Relaxed structures from a DFT study of the reaction GeH4(g) + H* → GeH3* + H2(g) (exchange with a surface group; the molecule's H atom bonds to the surface group's H atom, and the rest of the molecule stays on the surface) at a surface N adatom on H-covered GaN(0001)-2×2 with N adatoms

They can include metastable forms and reference structures, such as a clean host or a free molecule. Learned potentials proposed many of the starting structures, and made any amorphous part.

A slab (B3F9Ga48GeH19N51), relaxed in r2SCAN+rVV10 with the first 45 atoms held:
131
Lattice="11.0051 0 0 -5.5026 9.5307 0 0 0 27.5" pbc="T T F"
F 3.091 1.156 6
F 8.459 2.099 6
F -0.544 3.099 6
F -2.412 4.332 6
F 2.956 5.276 6
F 4.958 6.276 6
F 3.091 7.509 6
F -2.546 8.453 6
F -0.544 9.453 6
B 3.668 0 6.457
B -1.834 3.177 6.457
B 3.668 6.354 6.457
H 9.171 0 6.987
H 0.917 1.588 6.987
H 6.42 1.588 6.987
H 3.668 3.177 6.987
H 0.917 4.765 6.987
H 6.42 4.765 6.987
H -1.834 6.354 6.987
H -4.585 7.942 6.987
H 0.917 7.942 6.987
N 3.668 0 7.997
N 9.171 0 7.997
N 0.917 1.588 7.997
N 6.42 1.588 7.997
N -1.834 3.177 7.997
N 3.668 3.177 7.997
N 0.917 4.765 7.997
N 6.42 4.765 7.997
N -1.834 6.354 7.997
N 3.668 6.354 7.997
N -4.585 7.942 7.997
N 0.917 7.942 7.997
Ga 1.834 0 8.635
Ga 7.337 0 8.635
Ga -0.917 1.588 8.635
Ga 4.586 1.588 8.635
Ga 1.834 3.177 8.635
Ga 7.337 3.177 8.635
Ga -0.917 4.765 8.635
Ga 4.585 4.765 8.635
Ga -3.668 6.354 8.635
Ga 1.834 6.354 8.635
Ga -0.917 7.942 8.635
Ga 4.585 7.942 8.635
N 7.341 0.008 10.572
N 4.588 1.594 10.572
N 10.081 1.583 10.58
N 1.839 3.185 10.571
N 7.335 3.168 10.58
N -0.914 4.771 10.572
N 4.579 4.759 10.58
N 1.832 6.345 10.58
N -3.664 6.362 10.572
N -0.923 7.937 10.58
N 4.589 7.948 10.572
N -3.67 9.522 10.58
Ga 3.675 0.011 11.225
Ga 0.917 1.587 11.197
Ga 6.406 1.589 11.242
Ga -1.829 3.188 11.224
Ga 3.676 3.165 11.242
Ga 0.903 4.765 11.24
Ga 6.419 4.764 11.197
Ga -1.826 6.343 11.241
Ga 3.675 6.364 11.224
Ga 0.916 7.941 11.197
Ga 6.406 7.944 11.241
Ga 3.676 9.519 11.24
N 0.918 1.59 13.109
N 6.421 4.767 13.109
N 0.918 7.944 13.109
N 3.681 0.023 13.184
N 6.395 1.588 13.194
N -1.822 3.201 13.183
N 3.68 3.156 13.193
N 0.892 4.763 13.191
N -1.821 6.333 13.192
N 3.683 6.376 13.183
N 6.395 7.943 13.192
N 3.679 9.508 13.192
Ga 1.827 0.018 13.777
Ga -0.9 1.591 13.773
Ga 1.825 3.16 13.783
Ga 7.328 3.195 13.778
Ga 4.605 4.767 13.777
Ga 7.328 6.339 13.778
Ga 1.827 6.37 13.773
Ga -0.898 7.945 13.778
Ga 1.824 9.514 13.783
Ga 4.584 1.588 13.935
Ga -0.918 4.764 13.932
Ga 4.585 7.941 13.932
N 1.813 0.04 15.68
N -0.877 1.59 15.672
N 1.812 3.138 15.685
N 7.315 3.217 15.681
N 4.631 4.767 15.68
N 7.317 6.32 15.676
N 1.816 6.389 15.672
N -0.871 7.944 15.681
N 1.811 9.492 15.685
N 4.586 1.59 16.109
N -0.916 4.766 16.118
N 4.586 7.944 16.118
Ga 9.089 0.146 16.448
Ga 0.91 1.588 16.415
Ga 6.586 1.59 16.45
Ga 9.089 3.034 16.448
Ga 3.586 3.322 16.449
Ga 1.084 4.767 16.448
Ga 6.423 4.772 16.415
Ga 3.586 6.211 16.448
Ga -1.916 6.499 16.448
Ga -4.419 7.944 16.448
Ga 0.921 7.936 16.415
Ga -1.917 9.388 16.45
N 8.258 1.591 17.663
N 2.751 4.77 17.662
N -2.752 7.943 17.663
H 0.881 1.584 17.989
H 6.436 4.795 17.99
H 0.935 7.906 17.99
H 8.257 1.592 18.679
H 2.753 4.769 18.679
H -2.75 7.946 18.679
H 5.27 0.327 19.133
H 5.339 2.812 19.144
H 3.153 1.629 19.2
Ge 4.602 1.587 19.672
H 4.647 1.578 21.193

A slab (B3F9Ga48GeH19N51), relaxed in r2SCAN+rVV10 with the first 45 atoms held:
131
Lattice="11.0051 0 0 -5.5026 9.5307 0 0 0 27.5" pbc="T T F"
F 3.091 1.156 6
F 8.459 2.099 6
F -0.544 3.099 6
F -2.412 4.332 6
F 2.956 5.276 6
F 4.958 6.276 6
F 3.091 7.509 6
F -2.546 8.453 6
F -0.544 9.453 6
B 3.668 0 6.457
B -1.834 3.177 6.457
B 3.668 6.354 6.457
H 9.171 0 6.987
H 0.917 1.588 6.987
H 6.42 1.588 6.987
H 3.668 3.177 6.987
H 0.917 4.765 6.987
H 6.42 4.765 6.987
H -1.834 6.354 6.987
H -4.585 7.942 6.987
H 0.917 7.942 6.987
N 3.668 0 7.997
N 9.171 0 7.997
N 0.917 1.588 7.997
N 6.42 1.588 7.997
N -1.834 3.177 7.997
N 3.668 3.177 7.997
N 0.917 4.765 7.997
N 6.42 4.765 7.997
N -1.834 6.354 7.997
N 3.668 6.354 7.997
N -4.585 7.942 7.997
N 0.917 7.942 7.997
Ga 1.834 0 8.635
Ga 7.337 0 8.635
Ga -0.917 1.588 8.635
Ga 4.586 1.588 8.635
Ga 1.834 3.177 8.635
Ga 7.337 3.177 8.635
Ga -0.917 4.765 8.635
Ga 4.585 4.765 8.635
Ga -3.668 6.354 8.635
Ga 1.834 6.354 8.635
Ga -0.917 7.942 8.635
Ga 4.585 7.942 8.635
N 7.341 0.008 10.571
N 4.588 1.594 10.572
N 10.082 1.582 10.58
N 1.839 3.185 10.572
N 7.335 3.168 10.58
N -0.914 4.771 10.572
N 4.579 4.759 10.58
N 1.832 6.345 10.58
N -3.664 6.362 10.571
N -0.924 7.936 10.58
N 4.588 7.948 10.572
N -3.671 9.522 10.58
Ga 3.674 0.011 11.224
Ga 0.916 1.587 11.198
Ga 6.406 1.589 11.241
Ga -1.828 3.188 11.224
Ga 3.676 3.166 11.241
Ga 0.904 4.766 11.241
Ga 6.419 4.764 11.197
Ga -1.827 6.343 11.241
Ga 3.675 6.365 11.225
Ga 0.917 7.941 11.197
Ga 6.406 7.943 11.241
Ga 3.676 9.52 11.241
N 0.918 1.591 13.109
N 6.421 4.767 13.108
N 0.918 7.944 13.109
N 3.681 0.023 13.183
N 6.395 1.587 13.192
N -1.82 3.2 13.182
N 3.68 3.156 13.193
N 0.893 4.765 13.193
N -1.823 6.332 13.192
N 3.682 6.377 13.183
N 6.395 7.942 13.191
N 3.68 9.51 13.192
Ga 1.826 0.017 13.776
Ga -0.898 1.59 13.776
Ga 1.824 3.16 13.784
Ga 7.329 3.194 13.773
Ga 4.605 4.768 13.776
Ga 7.327 6.338 13.782
Ga 1.827 6.372 13.776
Ga -0.899 7.945 13.775
Ga 1.825 9.514 13.783
Ga 4.585 1.588 13.931
Ga -0.918 4.765 13.932
Ga 4.585 7.943 13.936
N 1.814 0.039 15.677
N -0.873 1.591 15.678
N 1.813 3.139 15.685
N 7.317 3.214 15.673
N 4.63 4.767 15.679
N 7.314 6.315 15.684
N 1.814 6.393 15.678
N -0.875 7.944 15.676
N 1.811 9.493 15.685
N 4.586 1.59 16.12
N -0.916 4.768 16.119
N 4.587 7.945 16.099
Ga 9.089 0.146 16.448
Ga 0.916 1.587 16.417
Ga 6.587 1.592 16.448
Ga 9.088 3.036 16.448
Ga 3.587 3.323 16.449
Ga 1.084 4.768 16.449
Ga 6.422 4.761 16.416
Ga 3.588 6.214 16.445
Ga -1.917 6.5 16.449
Ga -4.42 7.943 16.447
Ga 0.914 7.941 16.417
Ga -1.916 9.389 16.449
N 8.255 1.597 17.661
N 2.755 4.773 17.665
N -2.75 7.946 17.662
H 0.911 1.576 17.994
H 6.429 4.74 17.991
H 0.897 7.933 17.993
H 8.26 1.595 18.677
H 2.754 4.771 18.681
H -2.754 7.947 18.678
H 5.462 7.007 19.086
H 3.492 8.527 19.082
Ge 4.379 7.643 19.951
H 3.531 6.55 20.583
H 5.025 8.489 21.038

A slab (B3F9Ga48GeH19N51), relaxed in r2SCAN+rVV10 with the first 45 atoms held:
131
Lattice="11.0051 0 0 -5.5026 9.5307 0 0 0 27.5" pbc="T T F"
F 3.091 1.156 6
F 8.459 2.099 6
F -0.544 3.099 6
F -2.412 4.332 6
F 2.956 5.276 6
F 4.958 6.276 6
F 3.091 7.509 6
F -2.546 8.453 6
F -0.544 9.453 6
B 3.668 0 6.457
B -1.834 3.177 6.457
B 3.668 6.354 6.457
H 9.171 0 6.987
H 0.917 1.588 6.987
H 6.42 1.588 6.987
H 3.668 3.177 6.987
H 0.917 4.765 6.987
H 6.42 4.765 6.987
H -1.834 6.354 6.987
H -4.585 7.942 6.987
H 0.917 7.942 6.987
N 3.668 0 7.997
N 9.171 0 7.997
N 0.917 1.588 7.997
N 6.42 1.588 7.997
N -1.834 3.177 7.997
N 3.668 3.177 7.997
N 0.917 4.765 7.997
N 6.42 4.765 7.997
N -1.834 6.354 7.997
N 3.668 6.354 7.997
N -4.585 7.942 7.997
N 0.917 7.942 7.997
Ga 1.834 0 8.635
Ga 7.337 0 8.635
Ga -0.917 1.588 8.635
Ga 4.586 1.588 8.635
Ga 1.834 3.177 8.635
Ga 7.337 3.177 8.635
Ga -0.917 4.765 8.635
Ga 4.585 4.765 8.635
Ga -3.668 6.354 8.635
Ga 1.834 6.354 8.635
Ga -0.917 7.942 8.635
Ga 4.585 7.942 8.635
N 7.341 0.008 10.572
N 4.588 1.594 10.572
N 10.082 1.582 10.58
N 1.839 3.185 10.572
N 7.335 3.168 10.58
N -0.914 4.771 10.572
N 4.579 4.759 10.58
N 1.832 6.345 10.58
N -3.664 6.361 10.571
N -0.923 7.936 10.58
N 4.588 7.948 10.572
N -3.67 9.522 10.58
Ga 3.675 0.01 11.224
Ga 0.916 1.587 11.197
Ga 6.406 1.59 11.241
Ga -1.828 3.188 11.224
Ga 3.676 3.166 11.242
Ga 0.903 4.766 11.242
Ga 6.419 4.764 11.198
Ga -1.826 6.343 11.241
Ga 3.674 6.364 11.225
Ga 0.916 7.941 11.197
Ga 6.406 7.943 11.24
Ga 3.676 9.52 11.241
N 0.918 1.59 13.109
N 6.42 4.767 13.109
N 0.919 7.944 13.109
N 3.683 0.023 13.182
N 6.394 1.588 13.192
N -1.821 3.199 13.182
N 3.68 3.156 13.194
N 0.892 4.765 13.192
N -1.823 6.333 13.191
N 3.681 6.376 13.185
N 6.394 7.941 13.191
N 3.681 9.51 13.192
Ga 1.827 0.016 13.773
Ga -0.897 1.591 13.777
Ga 1.824 3.16 13.782
Ga 7.329 3.194 13.775
Ga 4.605 4.767 13.779
Ga 7.328 6.337 13.781
Ga 1.826 6.371 13.777
Ga -0.897 7.944 13.777
Ga 1.825 9.515 13.78
Ga 4.585 1.587 13.932
Ga -0.919 4.765 13.935
Ga 4.585 7.941 13.932
N 1.816 0.035 15.672
N -0.871 1.59 15.68
N 1.811 3.139 15.684
N 7.316 3.215 15.677
N 4.629 4.767 15.682
N 7.315 6.316 15.681
N 1.813 6.392 15.679
N -0.871 7.944 15.679
N 1.814 9.495 15.679
N 4.585 1.59 16.119
N -0.919 4.767 16.098
N 4.585 7.943 16.119
Ga 9.089 0.146 16.449
Ga 0.921 1.582 16.415
Ga 6.587 1.59 16.448
Ga 9.09 3.036 16.446
Ga 1.079 4.767 16.446
Ga 6.422 4.765 16.418
Ga 3.584 6.212 16.45
Ga -1.916 6.5 16.447
Ga -4.419 7.944 16.447
Ga 0.92 7.945 16.417
Ga -1.917 9.388 16.447
Ga 3.584 3.322 16.45
N 8.254 1.592 17.662
N 2.746 4.768 17.667
N -2.753 7.947 17.661
H 0.933 1.555 17.99
H 6.431 4.762 17.995
H 0.928 7.955 17.992
H 8.256 1.597 18.678
H 2.752 4.768 18.683
H -2.751 7.942 18.677
H -0.467 3.52 19.026
H -0.725 5.994 19.054
Ge -0.577 4.749 19.92
H -1.794 4.612 20.822
H 0.684 4.871 20.762

A slab (B3F9Ga48GeH17N51), relaxed in r2SCAN+rVV10 with the first 45 atoms held:
129
Lattice="11.0051 0 0 -5.5026 9.5307 0 0 0 27.5" pbc="T T F"
F 3.091 1.156 6
F 8.459 2.099 6
F -0.544 3.099 6
F -2.412 4.332 6
F 2.956 5.276 6
F 4.958 6.276 6
F 3.091 7.509 6
F -2.546 8.453 6
F -0.544 9.453 6
B 3.668 0 6.457
B -1.834 3.177 6.457
B 3.668 6.354 6.457
H 9.171 0 6.987
H 0.917 1.588 6.987
H 6.42 1.588 6.987
H 3.668 3.177 6.987
H 0.917 4.765 6.987
H 6.42 4.765 6.987
H -1.834 6.354 6.987
H -4.585 7.942 6.987
H 0.917 7.942 6.987
N 3.668 0 7.997
N 9.171 0 7.997
N 0.917 1.588 7.997
N 6.42 1.588 7.997
N -1.834 3.177 7.997
N 3.668 3.177 7.997
N 0.917 4.765 7.997
N 6.42 4.765 7.997
N -1.834 6.354 7.997
N 3.668 6.354 7.997
N -4.585 7.942 7.997
N 0.917 7.942 7.997
Ga 1.834 0 8.635
Ga 7.337 0 8.635
Ga -0.917 1.588 8.635
Ga 4.586 1.588 8.635
Ga 1.834 3.177 8.635
Ga 7.337 3.177 8.635
Ga -0.917 4.765 8.635
Ga 4.585 4.765 8.635
Ga -3.668 6.354 8.635
Ga 1.834 6.354 8.635
Ga -0.917 7.942 8.635
Ga 4.585 7.942 8.635
N 7.341 0.008 10.572
N 4.589 1.594 10.572
N 10.081 1.583 10.58
N 1.839 3.185 10.572
N 7.335 3.168 10.58
N -0.915 4.771 10.572
N 4.579 4.759 10.58
N 1.832 6.345 10.58
N -3.664 6.362 10.572
N -0.924 7.937 10.58
N 4.589 7.948 10.572
N -3.67 9.521 10.58
Ga 3.674 0.011 11.225
Ga 0.916 1.586 11.197
Ga 6.406 1.589 11.242
Ga -1.828 3.188 11.225
Ga 3.676 3.165 11.24
Ga 0.903 4.766 11.24
Ga 6.42 4.764 11.197
Ga -1.827 6.343 11.242
Ga 3.675 6.365 11.223
Ga 0.916 7.942 11.197
Ga 6.406 7.943 11.242
Ga 3.676 9.52 11.241
N 0.918 1.589 13.108
N 6.422 4.767 13.108
N 0.918 7.945 13.108
N 3.681 0.023 13.184
N 6.395 1.588 13.193
N -1.821 3.2 13.184
N 3.68 3.155 13.191
N 0.892 4.765 13.191
N -1.822 6.333 13.193
N 3.682 6.377 13.182
N 6.395 7.942 13.193
N 3.68 9.509 13.193
Ga 1.826 0.017 13.778
Ga -0.898 1.59 13.778
Ga 1.824 3.16 13.777
Ga 7.33 3.195 13.778
Ga 4.606 4.768 13.772
Ga 7.328 6.337 13.783
Ga 1.826 6.372 13.772
Ga -0.898 7.945 13.778
Ga 1.824 9.514 13.784
Ga 4.585 1.587 13.932
Ga -0.918 4.764 13.934
Ga 4.585 7.942 13.933
N 1.813 0.038 15.68
N -0.873 1.589 15.679
N 1.811 3.137 15.678
N 7.317 3.216 15.68
N 4.632 4.767 15.674
N 7.316 6.316 15.684
N 1.812 6.396 15.674
N -0.873 7.945 15.679
N 1.812 9.494 15.684
N 4.585 1.591 16.119
N -0.914 4.767 16.117
N 4.585 7.942 16.118
Ga 0.916 1.587 16.419
Ga 3.584 3.325 16.437
Ga 1.088 4.767 16.437
Ga 6.42 4.765 16.419
Ga 3.584 6.208 16.437
Ga 0.917 7.943 16.419
Ga 9.088 0.145 16.452
Ga 6.586 1.591 16.452
Ga 9.089 3.034 16.452
Ga -1.915 6.5 16.452
Ga -4.418 7.943 16.452
Ga -1.918 9.389 16.453
N 8.256 1.592 17.664
N 2.753 4.768 17.677
N -2.75 7.945 17.664
H 0.922 1.598 17.994
H 6.402 4.762 17.995
H 0.923 7.926 17.995
H 8.256 1.594 18.68
H -2.749 7.946 18.68
Ge 2.753 4.77 19.529
H 3.466 3.523 20.06
H 1.316 4.776 20.059
H 3.477 6.011 20.057
